Relaxed structures: P63/mmc Zn(0001) on Im-3m Ta(110)

10 cells of Zn(0001) on 8 of Ta(110), with [1-100] along [1-10]; the film is strained by +2.4% and +0.3% in the plane and −3.1% along its normal. The learned potential PET-MAD placed the film on the substrate, for up to three pairs of terminations. DFT then relaxed up to 6 Å on each side of the interface, with the rest of the substrate held and the rest of the film rigid, and the same atoms of each slab alone.

The interface (Ta40Zn50), relaxed in r2SCAN+rVV10:
90
Lattice="-3.8036 2.6896 0 -7.6072 -10.7582 0 0 0 33.6" pbc="T T F"
Ta -8.558 -8.071 6.556
Ta -9.508 -5.382 6.556
Ta -6.656 -5.382 6.556
Ta -7.607 -2.692 6.556
Ta -4.754 -2.692 6.556
Ta -5.705 -0.003 6.556
Ta -2.852 -0.003 6.556
Ta -3.803 2.687 6.556
Ta -10.46 -6.725 8.761
Ta -7.607 -6.725 8.761
Ta -8.558 -4.035 8.761
Ta -5.705 -4.035 8.761
Ta -6.656 -1.346 8.761
Ta -3.803 -1.346 8.761
Ta -4.754 1.344 8.761
Ta -1.902 1.344 8.761
Ta -8.558 -8.069 11.126
Ta -5.705 -8.069 11.126
Ta -6.656 -5.379 11.126
Ta -3.804 -5.379 11.126
Ta -4.755 -2.69 11.126
Ta -1.902 -2.69 11.126
Ta -2.853 0 11.126
Ta 0 0 11.126
Ta -10.455 -6.737 13.424
Ta -7.59 -6.742 13.415
Ta -8.536 -4.045 13.416
Ta -5.693 -4.035 13.425
Ta -2.858 -4.029 13.43
Ta -3.821 -1.333 13.431
Ta -0.967 -1.333 13.431
Ta -1.909 1.347 13.43
Ta -8.523 -8.087 15.74
Ta -9.436 -5.428 15.698
Ta -6.589 -5.432 15.7
Ta -7.582 -2.716 15.743
Ta -1.981 -2.648 15.731
Ta -2.917 0.059 15.733
Ta -7.622 -10.729 15.762
Ta -4.792 -2.685 15.762
Zn -6.864 -7.09 17.96
Zn -9.442 -6.905 18.047
Zn -7.973 -4.631 17.962
Zn -1.781 -0.957 18.007
Zn -4.454 -0.711 18.003
Zn -8.139 -9.412 18.146
Zn -5.201 -4.958 18.054
Zn -3.408 -3.058 18.103
Zn -6.205 -2.663 18.148
Zn -3.029 1.53 18.109
Zn -6.533 -5.682 20.232
Zn -9.197 -5.413 20.23
Zn -8.034 -7.847 20.271
Zn -10.661 -7.622 20.306
Zn -4.936 -3.565 20.308
Zn -7.652 -3.278 20.273
Zn -3.362 -1.455 20.3
Zn -6.037 -1.162 20.319
Zn -1.883 0.682 20.319
Zn -4.518 0.946 20.301
Zn -8.119 -9.403 22.487
Zn -6.597 -7.251 22.487
Zn -9.26 -6.982 22.487
Zn -5.076 -5.099 22.487
Zn -7.738 -4.83 22.487
Zn -3.555 -2.948 22.487
Zn -6.217 -2.679 22.487
Zn -2.033 -0.796 22.487
Zn -4.696 -0.527 22.487
Zn -3.174 1.624 22.487
Zn -7.99 -7.878 24.733
Zn -10.652 -7.609 24.733
Zn -6.468 -5.726 24.733
Zn -9.131 -5.457 24.733
Zn -4.947 -3.575 24.733
Zn -7.61 -3.306 24.733
Zn -3.426 -1.423 24.733
Zn -6.088 -1.154 24.733
Zn -1.904 0.729 24.733
Zn -4.567 0.997 24.733
Zn -8.127 -9.398 27.067
Zn -6.606 -7.246 27.067
Zn -9.268 -6.977 27.067
Zn -5.084 -5.095 27.067
Zn -7.747 -4.826 27.067
Zn -3.563 -2.943 27.067
Zn -6.226 -2.674 27.067
Zn -2.042 -0.791 27.067
Zn -4.704 -0.522 27.067
Zn -3.183 1.629 27.067

The strained slab of P63/mmc Zn(0001) alone (Zn50), relaxed in r2SCAN+rVV10:
50
Lattice="-3.8036 2.6896 0 -7.6072 -10.7582 0 0 0 22.4" pbc="T T F"
Zn -8.14 -9.398 6.623
Zn -6.619 -7.246 6.623
Zn -9.281 -6.977 6.623
Zn -5.097 -5.094 6.623
Zn -7.76 -4.825 6.623
Zn -3.576 -2.943 6.623
Zn -6.238 -2.674 6.623
Zn -2.054 -0.791 6.623
Zn -4.717 -0.522 6.623
Zn -3.195 1.63 6.623
Zn -8.002 -7.878 8.956
Zn -10.665 -7.609 8.956
Zn -6.481 -5.726 8.956
Zn -9.144 -5.457 8.956
Zn -4.96 -3.575 8.956
Zn -7.622 -3.306 8.956
Zn -3.438 -1.423 8.956
Zn -6.101 -1.154 8.956
Zn -1.917 0.729 8.956
Zn -4.579 0.998 8.956
Zn -8.132 -9.403 11.198
Zn -6.61 -7.251 11.198
Zn -9.273 -6.982 11.198
Zn -5.089 -5.099 11.198
Zn -7.751 -4.83 11.198
Zn -3.567 -2.948 11.198
Zn -6.23 -2.679 11.198
Zn -2.046 -0.796 11.198
Zn -4.708 -0.527 11.198
Zn -3.187 1.624 11.198
Zn -8.003 -7.878 13.444
Zn -10.665 -7.609 13.444
Zn -6.481 -5.726 13.444
Zn -9.144 -5.457 13.444
Zn -4.96 -3.575 13.444
Zn -7.622 -3.306 13.444
Zn -3.438 -1.423 13.444
Zn -6.101 -1.154 13.444
Zn -1.917 0.729 13.444
Zn -4.579 0.997 13.444
Zn -8.14 -9.398 15.777
Zn -6.619 -7.246 15.777
Zn -9.281 -6.977 15.777
Zn -5.097 -5.095 15.777
Zn -7.76 -4.826 15.777
Zn -3.576 -2.943 15.777
Zn -6.238 -2.674 15.777
Zn -2.054 -0.791 15.777
Zn -4.717 -0.522 15.777
Zn -3.195 1.629 15.777
